Relaxed crystal structures

Cd4BeTe5 (R3m), relaxed in r2SCAN:
{"group": "R3m", "cell": {"a": 4.509, "c": 55.829}, "sites": [["Be", "3a", 0, 0, 0], ["Cd", "3a", 0, 0, 0.3955], ["Cd", "3a", 0, 0, 0.7983], ["Cd", "3a", 0, 0, 0.201], ["Cd", "3a", 0, 0, 0.6039], ["Te", "3a", 0, 0, 0.0435], ["Te", "3a", 0, 0, 0.446], ["Te", "3a", 0, 0, 0.8487], ["Te", "3a", 0, 0, 0.2515], ["Te", "3a", 0, 0, 0.6546]]}
